Relaxed structures: amorphous SiO2/HfO2 with an oxide layer of 50% Ga and 50% Ra

Each slab has the added oxide between SiO2 below and HfO2 above. Learned potentials melted, quenched and relaxed it. DFT then relaxed only its middle, for up to 12 steps.

A slab (Ga4Hf24O106Ra4Si24), relaxed in r2SCAN:
162
Lattice="10.5 0 0 0 10.5 0 0 0 30" pbc="T T F"
O 4.485 0.013 5.059
O 4.401 7.62 5.122
O 4.502 2.638 5.605
O 2.312 8.982 5.699
Si 3.951 9.093 5.658
O 3.802 5.15 5.801
Si 5.057 1.201 6.056
O 6.688 1.162 6.221
O 2.048 3.235 6.433
Si 3.596 3.694 6.449
Si 4.222 6.594 6.402
O 0.42 6.954 6.836
Si 1.615 8.083 6.908
O 8.996 0.065 7.108
O 10.227 4.294 7.059
O 5.656 6.439 7.145
O 4.698 9.013 7.122
O 8.428 6.353 7.334
O 2.917 7.122 7.317
Si 7.608 0.792 7.537
Si 0.862 3.185 7.534
O 4.47 0.941 7.573
Si 9.959 5.845 7.575
O 0.477 1.61 7.716
O 0.916 9.347 7.709
Si 10.395 0.1 7.97
O 4.059 3.789 7.997
Si 6.963 6.134 8.037
O 6.933 4.547 8.327
Si 5.059 10.08 8.269
O 8.03 2.126 8.408
O 6.671 10.283 8.436
O 1.39 3.783 8.96
Si 5.403 4.085 8.951
O 10.386 5.918 9.14
O 7.032 7.074 9.323
O 10.03 0.097 9.582
O 4.45 9.624 9.696
Si 7.578 2.512 9.876
O 5.966 2.82 9.864
O 4.921 5.321 9.908
Si 0.928 4.997 9.98
O 8.578 3.702 10.215
O 2.274 5.806 10.409
Si 7.595 7.178 10.822
O 8.029 1.328 10.899
O 3.44 3.593 10.907
O 9.009 8.011 10.862
Si 9.549 0.716 10.993
Si 3.675 5.202 10.968
O 3.498 1.01 11.129
Si 4.164 10.033 11.245
O 0.101 4.685 11.381
O 8.044 5.785 11.512
O 0.168 1.738 11.612
Si 8.984 4.487 11.552
O 6.417 7.803 11.681
Si 3.671 2.394 11.912
O 3.053 9.059 11.971
O 9.391 10.15 12.204
O 5.455 10.192 12.204
Si 9.524 8.52 12.307
O 4.037 5.664 12.454
O 0.589 8.178 12.62
O 5.1 2.511 12.717
O 8.477 3.709 12.883
Si 0.99 1.657 13.03
O 2.421 2.465 12.964
Si 1.868 9.062 13.093
O 1.353 0.082 13.335
Ga 6.68 8.623 13.262
Ga 6.728 3.39 13.395
O 8.535 8.126 13.51
Ga 5.657 0.833 13.709
O 5.155 7.862 14.139
O 0.27 2.219 14.332
O 6.202 4.864 14.262
Hf 4.623 6.001 14.333
O 2.425 8.499 14.548
O 6.651 9.96 14.505
O 6.885 2.013 14.553
O 4.118 0.552 14.748
Ga 4.145 9.237 14.972
Ra 9.04 0.346 15.069
O 2.852 5.69 15.156
Ra 2.501 2.958 15.713
Ra 8.444 5.14 15.779
O 10.424 7.479 15.904
Hf 1.789 6.899 16.332
O 7.849 8.049 16.338
O 4.55 8.766 16.646
O 5.235 5.921 16.694
Si 9.337 8.144 16.965
Ra 5.75 0.967 17.069
O 1.246 5.193 17.218
O 6.75 3.507 17.545
Hf 6.06 7.784 17.48
O 10.059 9.52 17.555
O 8.682 1.359 18.008
O 1.159 2.202 18.06
O 3.991 3.065 18.123
O 9.262 4.269 18.122
O 9.255 7.125 18.213
O 1.949 7.73 18.163
O 3.091 0.162 18.28
Hf 5.351 4.626 18.39
O 6.914 9.459 18.429
Hf 0.582 4.091 18.746
Hf 10.336 0.746 18.822
O 6.513 6.32 18.896
Hf 7.972 3.037 19.095
O 4.796 8.118 19.095
Hf 2.999 1.808 19.438
Hf 0.25 7.49 19.396
Hf 3.159 9.09 19.5
O 6.743 1.48 19.972
O 9.827 2.632 20.077
O 4.282 5.286 20.148
O 0.523 5.694 20.098
Hf 7.417 10.124 20.186
O 1.917 3.509 20.318
O 6.625 3.923 20.258
O 9.412 10.163 20.322
O 1.342 8.807 20.433
O 1.321 0.951 20.467
Hf 5.52 6.889 20.583
O 3.768 0.063 20.775
O 4.274 2.503 20.892
O 6.885 8.452 21.129
O 9.64 7.608 21.207
O 3.889 7.821 21.45
Hf 0.612 2.467 21.724
Hf 3.412 4.235 21.721
Hf 6.063 2.396 21.844
O 6.628 6.197 22.149
Hf 0.144 9.447 22.056
O 6.82 0.388 22.215
Hf 0.277 6.014 22.164
O 2.275 5.758 22.36
Hf 3.178 0.667 22.595
O 10.368 4.092 22.641
O 10.327 0.924 22.737
Hf 8.041 7.71 22.676
O 2.426 2.595 22.767
O 7.848 2.799 22.933
O 5.06 4.219 22.869
O 1.893 9.722 22.898
O 0.806 7.633 23.146
Hf 2.898 7.791 23.15
O 8.983 9.39 23.293
O 4.895 1.41 23.419
O 9.104 6.132 23.382
Hf 5.934 9.975 23.832
Hf 8.616 1.048 23.853
Hf 5.702 5.932 23.892
O 4.015 9.524 23.85
O 6.5 8.003 24.002
Hf 8.74 4.175 24.067
O 3.948 6.664 24.394
O 7.086 4.934 24.866
O 7.174 0.356 25.022
O 9.339 2.519 24.971

A slab (Ga4Hf24O106Ra4Si24), relaxed in r2SCAN:
162
Lattice="10.5 0 0 0 10.5 0 0 0 29" pbc="T T F"
O 0.985 2.749 5.07
O 1.237 5.369 5.196
O 4.037 5.784 5.268
O 2.121 0.061 5.444
O 10.129 0.573 5.444
O 2.299 7.861 5.421
O 9.185 4.072 5.652
Si 2.515 6.272 5.744
O 8.583 8.67 5.749
Si 1.067 1.28 5.779
O 7.373 2.01 5.832
Si 0.334 4.105 5.767
O 6.572 4.59 5.755
O 6.233 7.219 5.815
Si 5.492 5.781 6.081
Si 7.741 3.559 6.283
Si 1.964 9.177 6.319
O 6.373 9.893 6.288
Si 7.108 8.425 6.448
Si 9.562 9.841 6.357
Si 7.122 0.737 6.847
O 0.416 9.106 6.869
O 1.441 1.63 7.348
O 8.574 0.166 7.374
O 0.587 4.054 7.367
O 2.531 6.176 7.362
O 5.068 5.57 7.642
O 2.905 9.26 7.645
O 7.752 3.458 7.939
O 3.155 3.699 7.912
O 7.347 8.009 8.007
O 6.284 1.317 8.103
Si 1.657 3.068 8.084
Si 3.575 5.255 8.196
Si 6.979 2.511 9.02
Si 2.36 9.142 9.214
O 1.519 7.762 9.387
Si 7.718 7.863 9.546
O 1.481 10.463 9.494
O 1.31 2.701 9.623
O 5.837 3.408 9.742
O 3.11 5.607 9.703
O 8.336 6.38 9.806
O 3.536 1.504 10.143
O 8.035 1.954 10.094
Si 1.94 1.315 10.252
Si 1.825 6.455 10.311
O 6.33 8.303 10.294
O 8.805 8.838 10.292
O 0.437 5.633 10.431
O 3.398 9.06 10.519
Ga 4.356 3.012 10.578
Si 9.374 5.807 10.949
O 8.763 4.497 11.577
Ga 8.42 2.727 11.669
O 1.444 1.149 11.762
O 3.768 4.124 11.848
O 2.392 6.981 11.752
Si 6.118 8.889 11.781
Si 8.995 8.536 11.887
Si 3.355 8.269 11.958
O 5.725 10.451 11.967
O 9.467 6.988 12.101
O 4.908 7.984 12.388
O 10.033 9.547 12.516
O 7.503 8.638 12.62
O 6.965 2.194 12.751
O 9.827 2.334 12.852
Si 5.777 1.14 13.105
Si 0.847 1.859 13.063
O 4.318 1.929 13.055
Si 3.519 3.379 13.24
O 2.814 9.018 13.322
O 1.928 3.021 13.498
Ga 0.04 9.691 14.216
O 0.869 0.837 14.346
O 5.938 0.585 14.608
O 4.006 4.081 14.599
Si 2.563 8.259 14.767
O 3.231 6.795 14.858
O 0.935 8.234 14.969
Ra 8.306 2.008 15.139
O 9.142 9.753 15.379
Ra 6.12 8.686 15.793
Ra 3.182 1.46 15.873
O 7.766 4.479 16.009
Ra 9.927 6.094 15.995
O 3.195 9.133 16.019
Hf 3.597 5.303 16.194
O 1.732 4.543 16.473
O 5.423 6.191 17.15
O 4.667 3.638 17.266
Hf 9.643 9.714 17.328
O 8.506 0.832 17.544
Hf 6.614 4.59 17.525
O 8.282 8.217 17.488
O 1.074 10.146 17.646
O 3.007 6.612 17.75
O 1.328 2.061 17.953
Hf 2.531 8.654 17.956
Ga 1.457 3.798 18.111
O 0.71 7.62 18.091
O 4.482 1.139 18.232
O 4.577 8.621 18.481
O 7.88 5.898 18.584
O 7.824 3.296 18.802
O 10.482 4.705 18.877
Hf 4.362 3.028 19.247
Hf 4.598 6.535 19.212
O 2.693 4.54 19.289
Hf 8.032 8.145 19.437
O 9.403 9.793 19.441
Hf 1.16 0.796 19.481
Hf 8.029 1.113 19.45
O 5.5 4.696 19.453
Hf 1.166 6.298 19.501
O 6.796 9.884 19.462
O 2.676 9.896 19.6
Hf 4.776 10.361 19.643
Hf 8.688 4.732 19.839
O 2.805 1.949 20.144
O 6.069 1.856 20.09
O 9.849 1.889 20.101
O 9.71 6.938 20.145
O 2.835 7.242 20.114
O 6.275 7.335 20.122
O 1.037 0.61 21.713
O 4.546 0.614 21.711
O 8.047 0.613 21.707
O 1.035 5.862 21.715
O 4.544 5.867 21.711
O 8.041 5.867 21.718
O 1.04 3.135 21.913
O 4.542 3.138 21.903
O 8.04 3.141 21.905
O 1.05 8.387 21.91
O 4.549 8.39 21.902
O 8.052 8.388 21.91
Hf 2.792 2.023 22.199
Hf 6.294 2.022 22.192
Hf 9.788 2.02 22.196
Hf 2.798 7.274 22.197
Hf 6.298 7.274 22.198
Hf 9.798 7.271 22.203
Hf 1.04 4.606 23.299
Hf 4.543 4.608 23.293
Hf 8.041 4.606 23.298
Hf 1.05 9.856 23.299
Hf 4.551 9.856 23.294
Hf 8.051 9.859 23.294
O 2.795 0.647 23.667
O 6.303 0.647 23.662
O 9.793 0.645 23.668
O 2.794 3.458 23.724
O 6.29 3.457 23.721
O 9.787 3.454 23.725
O 2.791 5.898 23.665
O 6.289 5.899 23.67
O 9.792 5.895 23.675
O 2.805 8.706 23.725
O 6.298 8.707 23.723
O 9.803 8.703 23.731

A slab (Ga4Hf24O106Ra4Si24), relaxed in r2SCAN:
162
Lattice="10.5 0 0 0 10.5 0 0 0 29" pbc="T T F"
O 5.09 1.649 5.132
O 2.459 2.173 5.147
O 3.092 10.142 5.114
O 7.808 2.2 5.397
O 2.63 7.328 5.421
Si 3.602 1.123 5.617
O 10.441 2.784 5.712
O 6.095 4.151 5.659
Si 6.279 2.517 5.849
O 2.141 4.635 5.805
O 9.418 0.23 5.875
O 0.182 6.115 5.867
Si 1.507 3.139 6.044
Si 3.26 8.761 5.965
Si 9.194 1.832 6.173
Si 1.749 6.162 6.197
O 4.846 8.746 6.188
O 8.343 5.433 6.304
O 9.32 8.074 6.432
Si 6.777 5.261 6.649
O 6.265 6.781 6.604
O 7.219 9.412 6.727
Si 9.443 6.507 6.803
Si 8.832 9.543 6.828
Si 6.088 8.315 7.094
O 3.617 1.126 7.248
O 6.202 2.205 7.448
O 2.619 8.9 7.442
O 1.699 2.822 7.639
O 8.988 1.961 7.798
O 1.749 6.509 7.805
O 6.53 4.688 8.149
Si 3.077 2.262 8.275
O 9.324 9.931 8.326
O 4.138 3.494 8.375
O 9.465 6.393 8.435
Si 5.746 3.326 8.526
Si 2.61 7.685 8.517
O 5.972 8.357 8.727
O 3.969 6.852 8.831
Si 8.887 0.847 9.029
O 2.752 1.53 9.646
O 7.491 0.269 9.704
O 1.921 8.469 9.783
Si 8.977 6.724 9.924
O 6.032 2.677 9.978
Si 5.104 7.666 10.013
O 8.267 8.151 10.118
O 0.251 3.789 10.242
O 9.742 1.383 10.31
O 8.006 5.491 10.381
Si 7.361 9.412 10.613
O 2.578 5.351 10.775
O 5.601 6.259 10.947
O 10.278 6.809 10.92
O 5.886 8.857 10.972
Ga 0.845 5.205 11.147
Si 2.774 1.438 11.225
Si 10.397 2.578 11.232
Si 2.509 8.778 11.248
O 3.833 7.817 11.276
Si 5.655 2.59 11.547
Si 6.917 5.414 11.578
O 2.907 10.339 11.595
O 4.058 2.271 11.794
O 1.355 1.93 11.868
Ga 3.748 5.936 11.941
O 6.142 4.055 12.051
O 7.956 9.811 12.092
O 6.424 1.444 12.372
O 9.563 3.152 12.505
O 1.598 8.336 12.474
Ga 0.094 7.347 12.809
O 0.372 5.483 12.945
O 7.724 5.915 12.898
Si 7.289 0.323 13.155
Ga 9.13 4.759 13.562
O 3.865 5.706 13.652
O 8.505 1 14.004
O 9.977 8.362 14.161
Ra 1.649 10.48 14.329
O 6.496 10.08 14.367
Ra 5.491 7.469 14.617
O 8.242 3.664 14.73
Si 8.892 2.243 14.973
Ra 1.817 4.597 15.245
O 9.767 5.828 15.209
O 10.49 2.103 15.27
O 3.107 8.613 15.556
O 3.027 2.189 15.846
Hf 9.574 7.588 15.954
Hf 7.517 10.292 16.16
O 7.66 8.165 16.258
O 9.563 9.988 16.325
O 8.3 1.748 16.449
O 5.607 0.707 16.976
O 5.541 3.951 17.129
Hf 10.405 1.164 17.187
Hf 4.314 2.302 17.195
Hf 2.619 8.111 17.297
O 3.049 6.21 17.397
O 5.55 7.088 17.373
O 0.611 7.63 17.377
O 1.477 10.464 17.589
O 0.417 3.173 17.744
O 8.838 6.409 18.109
O 7.271 9.776 18.101
Hf 4.746 5.403 18.185
O 3.348 3.808 18.491
Hf 7.137 7.517 18.478
Ra 8.056 3.675 18.552
O 3.681 9.137 18.713
O 9.354 1.142 18.865
O 3.801 1.202 18.888
Hf 5.381 10.394 18.894
Hf 1.567 3.564 19.235
Hf 10.357 7.158 19.277
O 6.326 5.691 19.449
Hf 2.235 10.449 19.417
O 8.865 8.472 19.605
O 6.608 1.266 19.805
O 0.786 5.335 19.791
O 1.111 8.732 19.847
Hf 8.302 10.367 19.828
O 1.288 1.689 19.909
O 6.227 8.773 19.923
O 4.754 3.455 21.51
O 10.004 3.461 21.496
O 4.755 6.951 21.509
O 10.006 6.962 21.498
O 4.758 10.46 21.508
O 10.009 10.465 21.496
O 2.034 3.464 21.694
O 7.281 3.455 21.709
O 2.036 6.962 21.694
O 7.284 6.957 21.704
O 2.038 10.46 21.692
O 7.287 10.458 21.701
Hf 0.92 1.711 21.975
Hf 6.17 1.705 21.996
Hf 0.919 5.212 21.977
Hf 6.169 5.206 21.996
Hf 0.921 8.712 21.978
Hf 6.173 8.707 21.991
Hf 3.503 3.459 23.09
Hf 8.761 3.456 23.088
Hf 3.503 6.958 23.09
Hf 8.76 6.958 23.088
Hf 3.504 10.458 23.088
Hf 8.762 10.459 23.087
O 2.357 1.711 23.505
O 4.799 1.705 23.468
O 7.614 1.705 23.521
O 10.057 1.711 23.453
O 2.357 5.213 23.509
O 4.8 5.204 23.468
O 7.615 5.209 23.518
O 10.056 5.209 23.454
O 2.356 8.71 23.512
O 4.799 8.708 23.459
O 7.613 8.71 23.518
O 10.055 8.714 23.453

A slab (Ga4Hf24O106Ra4Si24), relaxed in r2SCAN:
162
Lattice="10.5 0 0 0 10.5 0 0 0 29" pbc="T T F"
O 4.387 8.602 5.099
O 2.157 7.042 5.239
O 7.006 9.18 5.265
O 1.742 9.541 5.318
O 4.971 0.527 5.51
O 9.665 8.575 5.527
Si 2.89 8.423 5.675
Si 5.517 9.542 5.816
O 10.315 5.756 5.919
O 10.125 0.453 6.047
O 5.868 2.868 5.954
O 2.182 4.626 5.979
O 7.888 6.806 6.023
O 8.047 4.34 6.124
Si 8.16 8.385 6.098
Si 0.329 9.527 6.137
Si 1.388 6 6.217
O 3.144 2.26 6.262
Si 4.702 1.822 6.421
O 0.4 2.81 6.438
Si 8.85 5.644 6.588
Si 1.938 3.24 6.742
Si 7.188 3.207 6.846
Si 9.874 1.693 7.019
O 8.286 2.009 7.001
O 3.113 8.473 7.292
O 5.635 9.435 7.429
O 1.496 6.551 7.748
O 8.072 8.752 7.692
O 0.643 9.047 7.675
O 4.987 1.571 8.013
O 8.966 5.626 8.211
Si 1.843 8.073 8.216
O 1.97 3.516 8.327
O 6.578 3.609 8.316
O 10.328 1.296 8.504
Si 6.776 9.222 8.556
Si 5.445 2.7 9.076
O 7.365 10.49 9.362
O 9.982 3.611 9.568
O 4.137 3.473 9.667
Si 9.325 5.071 9.664
O 6.34 8.163 9.745
O 2.135 8.353 9.746
Si 2.521 3.455 9.842
Si 0.058 2.142 9.9
O 10.437 6.037 10.326
Ga 8.881 10.434 10.296
O 6.107 2.01 10.357
O 1.624 2.192 10.378
O 8.008 4.969 10.598
O 9.996 9.005 10.628
O 2.129 4.671 10.84
O 9.644 1.417 10.981
O 4.167 7.654 11.109
Si 5.739 7.847 11.222
Si 2.662 8.209 11.271
Si 1.04 5.692 11.462
Si 5.717 2.279 11.883
Si 7.13 5.079 11.935
O 6.286 6.451 11.854
O 1.79 7.017 11.953
O 4.176 2.122 12.228
O 6.218 3.783 12.244
Si 9.668 8.762 12.179
O 2.61 9.481 12.223
O 8.404 9.883 12.238
O 5.993 9.027 12.35
O 9.007 7.317 12.541
O 6.578 1.192 12.769
O 0.177 5.214 12.775
Si 6.996 10.128 13.02
O 8.076 5.06 13.271
Si 9.4 6.006 13.412
O 0.16 9.037 13.385
Ga 3.602 2.143 13.929
Ga 1.831 9.768 13.864
O 2.143 3.299 14.219
O 3.281 0.423 14.544
O 7.221 9.979 14.59
O 0.781 0.478 15.014
O 4.624 3.292 15.026
O 9.536 6.343 14.984
Ga 0.915 2.265 15.107
Ra 7.137 2.473 15.319
O 9.889 3.175 15.529
O 2.159 8.697 15.522
Ra 5.52 8.256 15.731
Ra 9.504 9.071 15.873
Hf 3.131 4.188 16.005
O 1.394 5.454 16.225
O 3.838 6.119 16.253
Hf 9.849 4.901 16.41
Hf 2.699 0.138 16.573
O 2.132 2.248 16.598
O 4.76 0.767 16.692
Hf 2.311 7.185 16.965
O 7.991 4.583 17.107
O 7.448 8.066 17.534
O 3.589 8.823 17.651
O 0.945 10.094 17.685
O 3.996 3.751 17.852
O 6.986 2.224 18.14
O 0.102 4.452 18.229
Hf 4.895 1.887 18.281
O 0.454 7.381 18.268
O 3.189 0.826 18.749
Ra 0.701 2.046 18.905
O 2.621 6.234 18.887
Hf 7.454 4.318 19.031
O 9.171 0.241 19.14
O 5.957 5.787 19.128
Hf 7.338 7.43 19.312
Hf 0.233 9.174 19.279
Hf 4.046 4.925 19.497
O 8.725 5.819 19.495
Hf 3.997 9.602 19.481
O 5.651 0.498 19.574
Hf 0.657 5.634 19.576
Hf 7.61 1.155 19.792
O 8.727 2.956 19.998
O 5.523 3.377 19.974
O 2.109 4.02 20.043
O 5.598 8.416 19.995
O 2.102 8.876 20.039
O 9.026 8.383 20.053
O 0.331 4.75 21.62
O 7.333 4.747 21.621
O 3.832 4.75 21.622
O 0.339 10.001 21.616
O 3.838 9.996 21.617
O 7.333 9.999 21.619
O 0.332 2.224 21.814
O 3.835 2.222 21.807
O 7.33 2.222 21.812
O 0.329 7.473 21.815
O 3.832 7.471 21.818
O 7.337 7.469 21.809
Hf 2.083 3.34 22.1
Hf 5.581 3.341 22.102
Hf 9.081 3.339 22.102
Hf 2.082 8.587 22.1
Hf 5.585 8.587 22.101
Hf 9.082 8.589 22.1
Hf 0.334 0.752 23.201
Hf 3.835 0.752 23.199
Hf 7.331 0.754 23.203
Hf 0.327 6.002 23.206
Hf 3.829 6.001 23.207
Hf 7.333 6.003 23.204
O 2.086 1.898 23.624
O 5.58 1.902 23.63
O 9.08 1.902 23.629
O 2.08 4.706 23.576
O 5.579 4.709 23.577
O 9.08 4.709 23.576
O 2.076 7.148 23.63
O 5.585 7.15 23.628
O 9.078 7.154 23.635
O 2.087 9.956 23.571
O 5.586 9.959 23.573
O 9.086 9.962 23.568

A slab (Ga4Hf24O106Ra4Si24), relaxed in r2SCAN:
162
Lattice="10.5 0 0 0 10.5 0 0 0 29" pbc="T T F"
O 1.002 2.716 5.201
O 2.278 7.878 5.223
O 2.104 0.169 5.264
O 9.487 4.816 5.319
O 1.642 5.239 5.33
O 3.65 2.209 5.467
O 10.461 9.365 5.526
Si 0.465 4.179 5.744
Si 2.14 1.703 5.816
Si 1.547 9.244 5.805
O 4.192 6.049 5.909
Si 2.596 6.413 5.928
O 9.032 7.354 5.909
O 7.857 9.764 5.872
O 6.905 5.936 5.967
O 5.622 3.816 6.065
O 6.033 1.217 6.238
Si 8.516 5.862 6.18
Si 9.152 8.893 6.338
Si 4.952 2.414 6.414
Si 5.515 5.344 6.581
Si 6.982 0.121 6.94
O 0.287 3.91 7.334
O 1.738 9.137 7.409
O 2.01 1.713 7.452
O 2.138 6.531 7.483
O 8.753 5.523 7.744
O 6.092 9.52 7.77
O 8.085 0.843 7.924
O 4.447 2.524 7.965
O 9.304 9.105 7.973
O 5.449 5.414 8.217
O 3.814 0.083 8.332
Si 2.284 7.912 8.305
Si 9.769 4.477 8.434
Si 3.244 1.565 8.494
O 3.886 8.082 8.554
Si 4.805 9.402 8.741
Si 8.96 10.359 8.924
O 8.772 3.426 9.226
O 0.254 5.283 9.41
O 1.334 7.881 9.583
Si 5.098 5.027 9.725
O 10.296 0.265 9.803
O 2.851 1.808 10.002
O 3.542 4.7 9.952
O 7.896 10.062 10.113
O 6.18 3.855 10.151
Ga 1.778 4.99 10.323
O 5.079 9.566 10.381
Si 7.738 3.517 10.484
O 5.514 6.361 10.564
Si 0.662 7.529 11.01
O 9.604 7.063 11.091
O 7.674 2.045 11.227
O 1.118 3.482 11.169
Si 2.162 2.277 11.373
Si 0.168 10.498 11.401
Si 7.853 0.447 11.463
O 8.338 4.655 11.489
O 1.62 6.381 11.636
O 0.682 8.998 11.755
O 1.301 1.005 11.933
Si 5.273 9.521 11.999
Si 8.748 6.116 12.11
Si 5.805 6.556 12.128
O 9.281 0.276 12.246
O 3.215 2.814 12.428
O 7.362 6.943 12.402
O 6.718 10.226 12.361
O 5.086 7.983 12.559
O 5.474 5.211 12.938
O 4.282 10.333 13.011
Ga 4.519 3.667 13.345
O 9.442 5.959 13.537
Ra 1.115 4.555 13.74
O 5.453 2.131 13.761
Si 4.589 0.872 14.317
O 3.53 4.559 14.625
O 3.087 1.155 14.835
Ra 7.894 2.005 15.123
Ra 3.087 8.606 15.123
Ra 7.971 7.215 15.363
O 5.412 0.067 15.477
Ga 1.527 1.489 15.68
O 0.447 2.989 15.67
Ga 4.867 5.142 15.673
O 5.348 6.891 15.766
O 0.669 10.387 15.779
O 6.016 3.723 15.9
O 9.594 5.262 17.408
O 6.935 1.639 17.549
O 9.634 1.581 17.539
O 4.343 5.132 17.529
O 9.569 8.522 17.458
O 6.833 8.673 17.528
O 4.285 8.757 17.506
O 1.705 1.683 17.566
O 4.417 1.712 17.596
O 1.583 5.226 17.578
O 1.612 8.473 17.564
O 6.886 5.431 17.651
Hf 0.296 3.451 17.757
Hf 0.26 10.285 17.78
Hf 5.511 10.455 17.778
Hf 5.595 3.369 17.878
Hf 5.504 7.007 17.913
Hf 0.289 6.872 18.05
Hf 8.254 1.625 19.089
Hf 3.003 1.695 19.122
Hf 2.932 5.138 19.103
Hf 8.201 5.186 19.093
Hf 2.935 8.703 19.113
Hf 8.145 8.662 19.101
O 9.319 3.441 19.187
O 4.019 6.927 19.301
O 9.303 10.336 19.294
O 4.083 10.431 19.315
O 4.079 3.449 19.369
O 9.316 6.909 19.424
O 1.526 3.421 19.49
O 6.83 3.431 19.515
O 1.531 10.375 19.472
O 6.769 10.414 19.494
O 1.53 6.891 19.62
O 6.759 7.028 19.593
O 2.677 1.679 21.225
O 7.924 1.675 21.213
O 2.68 5.177 21.232
O 7.927 5.182 21.216
O 2.677 8.672 21.225
O 7.926 8.674 21.22
O 0.153 1.677 21.415
O 5.397 1.667 21.413
O 0.154 5.174 21.419
O 5.403 5.17 21.422
O 0.152 8.675 21.413
O 5.401 8.668 21.42
Hf 1.271 3.426 21.714
Hf 6.514 3.419 21.697
Hf 1.271 6.925 21.71
Hf 6.52 6.92 21.707
Hf 1.268 10.425 21.705
Hf 6.515 10.42 21.703
Hf 3.933 1.667 22.81
Hf 9.18 1.674 22.799
Hf 3.936 5.168 22.815
Hf 9.181 5.174 22.802
Hf 3.933 8.666 22.811
Hf 9.184 8.674 22.802
O 2.641 3.419 23.189
O 5.085 3.414 23.233
O 7.889 3.427 23.165
O 10.329 3.423 23.235
O 2.641 6.926 23.187
O 5.085 6.916 23.238
O 7.89 6.926 23.181
O 10.33 6.926 23.229
O 2.641 10.424 23.177
O 5.084 10.417 23.235
O 7.889 10.43 23.171
O 10.33 10.425 23.228

A slab (Ga4Hf24O106Ra4Si24), relaxed in r2SCAN:
162
Lattice="10.5 0 0 0 10.5 0 0 0 29" pbc="T T F"
O 3.56 4.599 5.067
O 1.228 3.155 5.27
O 6.222 5.467 5.321
O 5.62 2.829 5.394
O 1.014 5.761 5.42
O 0.452 0.403 5.665
Si 5.069 4.354 5.714
Si 2.032 4.522 5.719
O 8.871 6.285 5.735
O 6.392 0.08 5.778
O 6.923 8.059 5.843
O 0.21 8.219 5.925
Si 7.275 6.494 6.076
Si 0.953 1.858 6.231
Si 10.4 6.647 6.221
Si 6.131 1.59 6.345
Si 10.399 9.663 6.597
Si 7.186 9.444 6.657
O 2.431 1.623 6.84
O 8.786 9.761 6.768
O 7.603 1.926 6.905
O 10.278 2.245 7.285
O 4.848 4.446 7.32
O 2.263 4.556 7.331
O 5.017 1.381 7.499
O 8.531 4.134 7.66
O 7.056 6.276 7.668
Si 8.781 2.547 7.792
O 0.083 6.417 7.831
Si 3.51 1.493 8.033
O 0.661 9.747 8.043
O 6.623 9.384 8.192
Si 3.548 4.322 8.29
Si 7.683 5.137 8.599
O 3.064 0.186 8.842
O 3.448 2.837 8.937
O 2.598 8.109 8.962
O 5.07 7.474 9.145
Si 1.876 9.546 9.117
O 3.464 5.563 9.275
O 8.661 2.154 9.379
Si 10.461 5.893 9.351
Si 6.106 8.623 9.472
O 8.88 5.685 9.588
O 6.615 4.694 9.749
O 0.758 4.53 9.775
Si 3.617 7.099 9.765
O 7.457 8.032 10.131
O 0.525 6.981 10.371
O 1.462 2.101 10.523
O 5.423 9.713 10.471
O 1.091 9.504 10.595
Si 1.532 3.712 10.925
Si 8.383 2.026 10.978
O 7.249 0.916 11.228
O 3.581 7.209 11.336
O 2.977 4.242 11.357
Si 6.908 4.755 11.373
Si 0.481 8.193 11.43
O 7.933 3.476 11.621
Si 7.853 7.795 11.665
Si 6.193 10.313 11.747
O 9.667 1.384 11.781
Si 0.731 1.77 11.949
O 9.393 8.228 11.919
O 7.491 6.204 11.963
O 5.518 4.473 12.155
O 0.702 3.413 12.342
O 6.978 8.995 12.456
Si 3.958 4.297 12.65
O 5.238 0.546 12.803
O 1.246 7.859 12.789
O 1.664 0.923 12.95
Ga 3.034 7.346 13.114
Ga 3.508 1.02 13.324
O 3.838 2.889 13.448
O 3.503 5.519 13.624
O 3.926 8.766 13.863
Ra 6.149 9.315 15.034
O 3.562 0.616 15.11
O 2.385 7.256 15.133
Ra 10.137 6.771 15.169
O 7.369 7.273 15.156
Ra 5.751 2.48 15.501
Ra 1.16 2.094 15.649
Hf 2.728 9.233 15.558
Ga 3.128 5.669 15.677
O 0.95 9.852 15.841
Ga 6.668 5.816 15.913
O 8.024 4.57 15.999
O 1.533 4.787 15.993
O 4.917 5.051 15.986
O 6.906 0.552 17.401
O 2.874 8.753 17.485
O 2.487 0.933 17.662
O 3.217 3.442 17.704
O 3.119 6.029 17.745
O 10.031 0.806 17.829
O 10.154 3.48 17.754
O 6.559 6.039 17.823
O 10.052 5.969 17.779
O 9.962 8.709 17.768
O 6.449 3.411 17.863
Hf 8.373 4.548 18.072
Hf 1.345 4.69 18.092
Hf 1.2 9.93 18.097
Hf 8.441 10.093 18.21
Hf 4.788 4.621 18.26
Hf 3.128 7.472 19.23
O 4.904 8.387 19.183
Hf 3.101 1.946 19.265
Hf 6.439 1.92 19.349
Hf 10.031 7.288 19.298
O 8.059 8.437 19.292
Hf 10.155 2.144 19.38
Hf 6.458 7.271 19.433
O 8.315 3.085 19.488
O 1.402 3.202 19.537
O 1.326 8.438 19.511
O 4.796 3.19 19.682
O 1.276 5.941 19.726
O 1.217 0.644 19.836
O 8.25 0.632 19.841
O 4.811 0.719 19.766
O 4.75 5.915 19.823
O 8.34 5.88 19.764
O 3.03 1.814 21.457
O 6.532 1.817 21.454
O 10.024 1.82 21.459
O 3.046 7.063 21.45
O 6.539 7.066 21.45
O 10.031 7.068 21.457
O 3.038 4.536 21.65
O 3.034 9.788 21.646
O 6.538 9.791 21.645
O 10.036 9.79 21.649
O 6.538 4.538 21.653
O 10.038 4.542 21.66
Hf 1.285 0.404 21.94
Hf 4.786 0.405 21.935
Hf 8.286 0.409 21.938
Hf 1.29 5.651 21.94
Hf 4.789 5.654 21.937
Hf 8.286 5.657 21.942
Hf 3.036 3.067 23.043
Hf 6.534 3.068 23.043
Hf 10.033 3.068 23.047
Hf 3.04 8.316 23.035
Hf 6.539 8.319 23.035
Hf 10.037 8.32 23.04
O 1.28 1.772 23.413
O 4.785 1.774 23.41
O 8.279 1.775 23.415
O 1.295 7.022 23.407
O 4.793 7.024 23.408
O 8.283 7.027 23.415
O 1.29 4.214 23.472
O 4.784 4.217 23.468
O 8.284 4.218 23.472
O 1.288 9.463 23.466
O 4.787 9.467 23.46
O 8.289 9.469 23.463
